Relaxed structures: Pa-3 RuTe2(100) on Pm-3m SrTiO3(100)

2 cells of RuTe2(100) on 5 of SrTiO3(100), with [01-1] along [012]; the film is strained by −3.9% and −3.9% in the plane and +2.1% along its normal. The learned potential PET-MAD placed the film on the substrate, for up to three pairs of terminations. DFT then relaxed up to 6 Å on each side of the interface, with the rest of the substrate held and the rest of the film rigid, and the same atoms of each slab alone.

The interface (75 O, 28 Ru, 25 Sr, 56 Te and 25 Ti atoms), relaxed in r2SCAN+rVV10:
209
Lattice="3.902 7.804 0 -7.804 3.902 0 0 0 56" pbc="T T F"
O -3.856 1.979 7.046
O 0.046 1.979 7.046
O -5.815 3.936 7.04
O -1.913 3.936 7.04
O -3.856 5.881 7.046
O 0.046 5.881 7.046
O -5.815 7.838 7.04
O -1.913 7.838 7.04
O 1.989 7.838 7.04
O -3.856 9.783 7.046
Ti -2.012 1.905 7.134
Ti -5.914 5.807 7.134
Ti -2.012 5.807 7.134
Ti 1.89 5.807 7.134
Ti -2.012 9.709 7.134
Sr -3.937 3.886 8.874
Sr -0.035 3.886 8.874
Sr -3.937 7.788 8.874
Sr -0.035 7.788 8.874
Sr 3.867 7.788 8.874
O -1.932 1.957 8.974
O -5.834 5.859 8.974
O -1.932 5.859 8.974
O 1.97 5.859 8.974
O -1.932 9.761 8.974
Ti -1.994 1.948 10.942
O -3.88 1.952 10.925
O 0.022 1.952 10.925
O -5.825 3.902 10.925
O -1.923 3.902 10.925
Ti -5.896 5.85 10.942
Ti -1.994 5.85 10.942
Ti 1.908 5.85 10.942
O -3.88 5.854 10.925
O 0.022 5.854 10.925
O -5.825 7.804 10.925
O -1.923 7.804 10.925
O 1.979 7.804 10.925
O -3.88 9.755 10.925
Ti -1.994 9.752 10.942
Sr 0 0 12.864
O -1.951 1.951 12.864
Sr -3.902 3.902 12.864
Sr 0 3.902 12.864
O -5.853 5.853 12.864
O -1.951 5.853 12.864
O 1.951 5.853 12.864
Sr -3.902 7.804 12.864
Sr 0 7.804 12.864
O -1.951 9.755 12.864
O -3.902 1.951 14.815
Ti -1.951 1.951 14.815
O 0 1.951 14.815
O -5.853 3.902 14.815
O -1.951 3.902 14.815
O 1.951 3.902 14.815
Ti -5.853 5.853 14.815
O -3.902 5.853 14.815
Ti -1.951 5.853 14.815
O 0 5.853 14.815
Ti 1.951 5.853 14.815
O -1.951 7.804 14.815
O 1.951 7.804 14.815
O -3.902 9.755 14.815
Ti -1.951 9.755 14.815
Sr 0 0 16.766
O -1.951 1.951 16.766
Sr -3.902 3.902 16.766
Sr 0 3.902 16.766
O -5.853 5.853 16.766
O -1.951 5.853 16.766
O 1.951 5.853 16.766
Sr -3.902 7.804 16.766
Sr 0 7.804 16.766
O -1.951 9.755 16.766
O -3.902 1.951 18.717
Ti -1.951 1.951 18.717
O 0 1.951 18.717
O -5.853 3.902 18.717
O -1.951 3.902 18.717
O 1.951 3.902 18.717
Ti -5.853 5.853 18.717
O -3.902 5.853 18.717
Ti -1.951 5.853 18.717
O 0 5.853 18.717
Ti 1.951 5.853 18.717
O -1.951 7.804 18.717
O 1.951 7.804 18.717
O -3.902 9.755 18.717
Ti -1.951 9.755 18.717
Sr 0.001 0.002 20.624
Sr -3.9 3.905 20.623
Sr 0 3.903 20.623
O -1.952 5.845 20.647
O -5.853 5.856 20.647
Sr -3.902 7.804 20.623
Sr -0.001 7.805 20.625
O -1.949 9.756 20.648
O -1.956 1.958 20.657
O 1.949 5.845 20.655
O -3.898 1.956 22.639
O 0.003 1.956 22.601
O -5.852 3.893 22.587
O -1.955 3.906 22.643
O -0.004 5.847 22.604
O -3.902 5.852 22.599
O -5.849 7.798 22.636
O -1.949 7.813 22.581
O 1.947 7.803 22.609
O -3.91 9.755 22.619
Ti -1.949 1.954 22.672
Ti -5.849 5.848 22.657
Ti -1.949 5.865 22.66
Ti 1.95 5.86 22.666
Ti -1.95 9.76 22.657
Sr 0 0.011 24.373
Sr -3.903 3.926 24.377
Sr 0.016 3.901 24.356
Sr -3.889 7.808 24.369
Sr -0.005 7.803 24.386
O -5.84 5.776 24.549
O -1.97 5.933 24.549
O -1.908 1.932 24.572
O 1.911 5.86 24.569
O -1.97 9.747 24.557
Te -1.539 4.216 27.532
Te -5.911 7.652 27.495
Te -0.045 9.572 27.504
Te -3.46 10.099 27.466
Ru -1.591 1.781 28.524
Ru -5.476 3.699 28.511
Ru 0.368 5.644 28.523
Ru -3.542 7.644 28.512
Te 0.87 1.786 29.225
Te -3.526 5.185 29.246
Te 2.348 7.111 29.223
Te -1.089 7.634 29.241
Te -2.531 2.254 30.806
Te -0.098 4.705 30.807
Te -4.486 8.112 30.803
Te -2.049 10.559 30.8
Ru -6.419 6.658 31.649
Ru -2.519 4.706 31.652
Ru -0.568 8.61 31.653
Ru -4.467 10.556 31.65
Te -0.564 1.293 32.528
Te -4.956 4.704 32.529
Te 0.899 6.658 32.529
Te -2.516 7.147 32.528
Te -1.54 4.222 34.063
Te -5.927 7.633 34.067
Te -0.074 9.584 34.067
Te -3.491 10.075 34.063
Ru -1.541 1.78 34.927
Ru -5.447 3.726 34.93
Ru 0.406 5.677 34.93
Ru -3.492 7.633 34.927
Te -3.499 5.188 35.792
Te -6.911 5.679 35.793
Te 2.354 7.139 35.792
Te -1.058 7.63 35.793
Te -2.521 2.26 37.341
Te -0.085 4.703 37.342
Te -4.472 8.113 37.341
Te -2.036 10.556 37.342
Ru -2.519 4.702 38.203
Ru -6.419 6.656 38.203
Ru -0.566 8.607 38.203
Ru -4.47 10.555 38.203
Te -0.56 1.295 39.067
Te -4.953 4.705 39.07
Te 0.9 6.656 39.07
Te -2.511 7.148 39.067
Te -1.54 4.222 40.613
Te -5.927 7.633 40.617
Te -0.074 9.584 40.617
Te -3.491 10.075 40.613
Ru -1.541 1.78 41.477
Ru -5.447 3.726 41.48
Ru 0.406 5.677 41.48
Ru -3.492 7.633 41.477
Te -3.499 5.188 42.342
Te -6.911 5.679 42.343
Te 2.354 7.139 42.342
Te -1.058 7.63 42.343
Te -2.521 2.26 43.891
Te -0.085 4.703 43.892
Te -4.472 8.113 43.891
Te -2.036 10.556 43.892
Ru -2.521 4.704 44.753
Ru -6.42 6.649 44.753
Ru -0.567 8.6 44.753
Ru -4.472 10.557 44.753
Te -0.533 1.283 45.597
Te -4.933 4.728 45.599
Te 0.92 6.679 45.599
Te -2.484 7.136 45.597
Te -1.519 4.231 47.212
Te -5.905 7.631 47.214
Te -0.052 9.582 47.214
Te -3.47 10.084 47.212
Ru -1.468 1.735 47.874
Ru -5.409 3.805 47.875
Ru 0.444 5.756 47.875
Ru -3.419 7.588 47.874
Te 0.885 1.794 48.97
Te -3.492 5.174 48.966
Te 2.361 7.125 48.966
Te -1.065 7.647 48.97

The strained slab of Pa-3 RuTe2(100) alone (28 Ru and 56 Te atoms), relaxed in r2SCAN+rVV10:
84
Lattice="3.902 7.804 0 -7.804 3.902 0 0 0 34.56" pbc="T T F"
Te -1.532 4.242 6.559
Te -5.912 7.628 6.559
Te -0.059 9.579 6.559
Te -3.483 10.095 6.559
Ru -1.604 1.795 7.601
Ru -5.487 3.69 7.601
Ru 0.366 5.641 7.601
Ru -3.555 7.648 7.601
Te 0.861 1.789 8.302
Te -3.519 5.173 8.302
Te 2.334 7.124 8.302
Te -1.09 7.642 8.302
Te -2.541 2.26 9.88
Te -0.105 4.706 9.88
Te -4.492 8.114 9.88
Te -2.055 10.559 9.88
Ru 1.379 2.76 10.731
Ru -2.522 4.707 10.73
Ru -0.572 8.613 10.731
Ru -4.473 10.561 10.73
Te -0.572 1.297 11.6
Te -4.961 4.707 11.601
Te 0.892 6.658 11.601
Te -2.523 7.15 11.6
Te -1.544 4.225 13.138
Te -5.931 7.636 13.143
Te -0.078 9.587 13.143
Te -3.495 10.078 13.138
Ru -1.545 1.783 14.002
Ru -5.451 3.729 14.005
Ru 0.402 5.68 14.005
Ru -3.496 7.636 14.002
Te 0.889 1.78 14.869
Te -3.503 5.191 14.868
Te 2.35 7.142 14.868
Te -1.062 7.633 14.869
Te -2.525 2.263 16.416
Te -0.089 4.706 16.417
Te -4.476 8.117 16.416
Te -2.04 10.559 16.417
Ru -2.523 4.705 17.279
Ru -6.423 6.659 17.279
Ru -0.57 8.61 17.279
Ru -4.474 10.558 17.279
Te -0.564 1.298 18.142
Te -4.957 4.708 18.145
Te 0.896 6.659 18.145
Te -2.515 7.151 18.142
Te -1.544 4.225 19.688
Te -5.931 7.636 19.692
Te -0.078 9.587 19.692
Te -3.495 10.078 19.688
Ru -1.545 1.783 20.552
Ru -5.451 3.729 20.555
Ru 0.402 5.68 20.555
Ru -3.496 7.636 20.552
Te 0.889 1.78 21.418
Te -3.503 5.191 21.417
Te 2.35 7.142 21.417
Te -1.062 7.633 21.418
Te -2.525 2.263 22.966
Te -0.089 4.706 22.967
Te -4.476 8.117 22.966
Te -2.04 10.559 22.967
Ru -2.525 4.707 23.828
Ru -6.424 6.652 23.829
Ru 3.328 6.658 23.828
Ru -0.571 8.603 23.829
Te -0.537 1.286 24.672
Te -4.937 4.731 24.674
Te 0.916 6.682 24.674
Te -2.488 7.139 24.672
Te -1.523 4.234 26.288
Te -5.91 7.634 26.289
Te -0.056 9.585 26.289
Te -3.474 10.087 26.288
Ru -1.472 1.738 26.949
Ru -5.413 3.808 26.95
Ru 0.44 5.759 26.95
Ru -3.423 7.591 26.949
Te 0.881 1.797 28.045
Te -3.496 5.177 28.041
Te 2.357 7.128 28.041
Te -1.069 7.65 28.045

The interface (75 O, 28 Ru, 25 Sr, 56 Te and 25 Ti atoms), relaxed in r2SCAN+rVV10:
209
Lattice="3.902 7.804 0 -7.804 3.902 0 0 0 56" pbc="T T F"
O -1.954 1.948 7.065
O -5.856 5.85 7.065
O -1.954 5.85 7.065
O 1.948 5.85 7.065
O -1.954 9.752 7.065
Sr -7.8 3.904 7.273
Sr -3.898 3.904 7.273
Sr 0.004 3.904 7.273
Sr -3.898 7.806 7.273
Sr 0.004 7.806 7.273
O -0.001 1.949 9.011
Ti -1.95 1.952 8.965
O -5.854 3.9 9.01
O -1.952 3.9 9.01
O 1.95 3.9 9.01
Ti -5.852 5.854 8.965
O -3.903 5.851 9.011
Ti -1.95 5.854 8.965
O -0.001 5.851 9.011
Ti 1.952 5.854 8.965
O -1.952 7.802 9.01
O 1.95 7.802 9.01
O -3.903 9.753 9.011
Ti -1.95 9.756 8.965
O -0.001 9.753 9.011
O -1.952 1.949 10.976
Sr -7.802 3.903 11.019
Sr -3.9 3.903 11.019
Sr 0.002 3.903 11.019
O -5.854 5.851 10.976
O -1.952 5.851 10.976
O 1.95 5.851 10.976
Sr -3.9 7.805 11.019
Sr 0.002 7.805 11.019
O -1.952 9.753 10.976
O -3.902 1.951 12.911
Ti -1.951 1.951 12.911
O 0 1.951 12.911
O -5.853 3.902 12.911
O -1.951 3.902 12.911
O 1.951 3.902 12.911
Ti -5.853 5.853 12.911
O -3.902 5.853 12.911
Ti -1.951 5.853 12.911
O 0 5.853 12.911
Ti 1.951 5.853 12.911
O -1.951 7.804 12.911
O 1.951 7.804 12.911
O -3.902 9.755 12.911
Ti -1.951 9.755 12.911
Sr 0 0 14.862
O -1.951 1.951 14.862
Sr -3.902 3.902 14.862
Sr 0 3.902 14.862
O -5.853 5.853 14.862
O -1.951 5.853 14.862
O 1.951 5.853 14.862
Sr -3.902 7.804 14.862
Sr 0 7.804 14.862
O -1.951 9.755 14.862
O -3.902 1.951 16.813
Ti -1.951 1.951 16.813
O 0 1.951 16.813
O -5.853 3.902 16.813
O -1.951 3.902 16.813
O 1.951 3.902 16.813
Ti -5.853 5.853 16.813
O -3.902 5.853 16.813
Ti -1.951 5.853 16.813
O 0 5.853 16.813
Ti 1.951 5.853 16.813
O -1.951 7.804 16.813
O 1.951 7.804 16.813
O -3.902 9.755 16.813
Ti -1.951 9.755 16.813
Sr 0 0 18.764
O -1.951 1.951 18.764
Sr -3.902 3.902 18.764
Sr 0 3.902 18.764
O -5.853 5.853 18.764
O -1.951 5.853 18.764
O 1.951 5.853 18.764
Sr -3.902 7.804 18.764
Sr 0 7.804 18.764
O -1.951 9.755 18.764
Ti -1.985 1.923 20.686
O -3.888 1.965 20.699
O 0.016 1.963 20.724
O -5.836 3.915 20.693
O -1.934 3.909 20.705
Ti -5.882 5.827 20.685
Ti -1.985 5.827 20.704
Ti 1.924 5.826 20.708
O -3.889 5.867 20.686
O 0.012 5.866 20.726
O -5.84 7.814 20.713
O -1.932 7.815 20.718
O 1.968 7.818 20.697
Ti -1.983 9.731 20.684
O -3.885 9.764 20.69
O -1.943 9.798 22.646
O -1.957 1.959 22.663
Sr -3.924 3.879 22.748
O -1.976 5.844 22.672
O -5.786 5.853 22.659
O 2.005 5.89 22.659
Sr -0.039 3.893 22.753
Sr -3.921 7.782 22.756
Sr -0.024 7.761 22.757
Sr 3.867 7.77 22.76
Ti -2.012 1.891 24.497
O 0.035 1.997 24.522
Ti -5.92 5.802 24.487
Ti 1.892 5.772 24.542
O 0.053 5.872 24.542
O -1.916 7.85 24.521
Ti -1.998 9.698 24.481
O -3.87 1.974 24.574
O -5.82 3.942 24.579
O -1.918 3.938 24.624
Ti -2.031 5.799 24.552
O -5.819 7.822 24.555
O 1.988 7.852 24.63
O -3.844 9.783 24.602
O -3.869 5.884 24.667
Te -3.806 3.825 27.472
Te -7.211 4.341 27.471
Te 2.069 5.841 27.518
Te -1.356 6.268 27.493
Ru -1.438 3.837 28.491
Ru -5.318 5.746 28.498
Ru 0.532 7.716 28.488
Ru -3.373 9.702 28.498
Te -1.393 1.371 29.214
Te 1.024 3.836 29.188
Te -3.356 7.229 29.199
Te -0.916 9.71 29.216
Te -2.371 4.314 30.774
Te -5.787 4.811 30.78
Te 0.071 6.766 30.774
Te -4.311 10.168 30.786
Ru -0.401 0.908 31.636
Ru -4.303 2.865 31.639
Ru 1.552 4.817 31.615
Ru -2.348 6.762 31.619
Te -0.399 3.355 32.497
Te -4.787 6.764 32.498
Te 1.065 8.715 32.505
Te -2.346 9.202 32.505
Te -3.806 3.838 34.042
Te -7.223 4.33 34.038
Te 2.047 5.789 34.042
Te -1.37 6.28 34.038
Ru -1.372 3.839 34.902
Ru -5.277 5.785 34.905
Ru 0.576 7.736 34.905
Ru -3.323 9.692 34.902
Te -1.378 1.394 35.767
Te 1.063 3.836 35.769
Te -3.329 7.247 35.767
Te -0.888 9.689 35.769
Te -2.352 4.319 37.316
Te -5.768 4.811 37.317
Te 0.085 6.762 37.317
Te -4.303 10.172 37.316
Ru -0.399 0.908 38.178
Ru -4.298 2.862 38.178
Ru 1.555 4.813 38.178
Ru -2.35 6.761 38.178
Te -0.391 3.354 39.042
Te -4.784 6.764 39.045
Te 1.069 8.715 39.045
Te -2.342 9.207 39.042
Te -3.806 3.838 40.592
Te -7.223 4.33 40.588
Te 2.047 5.789 40.592
Te -1.37 6.28 40.588
Ru -1.372 3.839 41.452
Ru -5.277 5.785 41.455
Ru 0.576 7.736 41.455
Ru -3.323 9.692 41.452
Te -1.378 1.394 42.317
Te 1.063 3.836 42.318
Te -3.329 7.247 42.317
Te -0.888 9.689 42.318
Te -2.352 4.319 43.866
Te -5.768 4.811 43.867
Te 0.085 6.762 43.867
Te -4.303 10.172 43.866
Ru -0.4 0.91 44.728
Ru -4.3 2.855 44.728
Ru 1.553 4.806 44.728
Ru -2.351 6.763 44.728
Te -0.364 3.342 45.572
Te -4.763 6.787 45.574
Te 1.09 8.738 45.574
Te -2.315 9.195 45.572
Te -3.785 3.837 47.189
Te -7.203 4.339 47.187
Te 2.068 5.788 47.189
Te -1.35 6.29 47.187
Ru -1.298 3.794 47.849
Ru -5.24 5.863 47.85
Ru 0.613 7.814 47.85
Ru -3.249 9.647 47.849
Te -1.372 1.379 48.941
Te 1.055 3.852 48.945
Te -3.323 7.232 48.941
Te -0.896 9.706 48.945
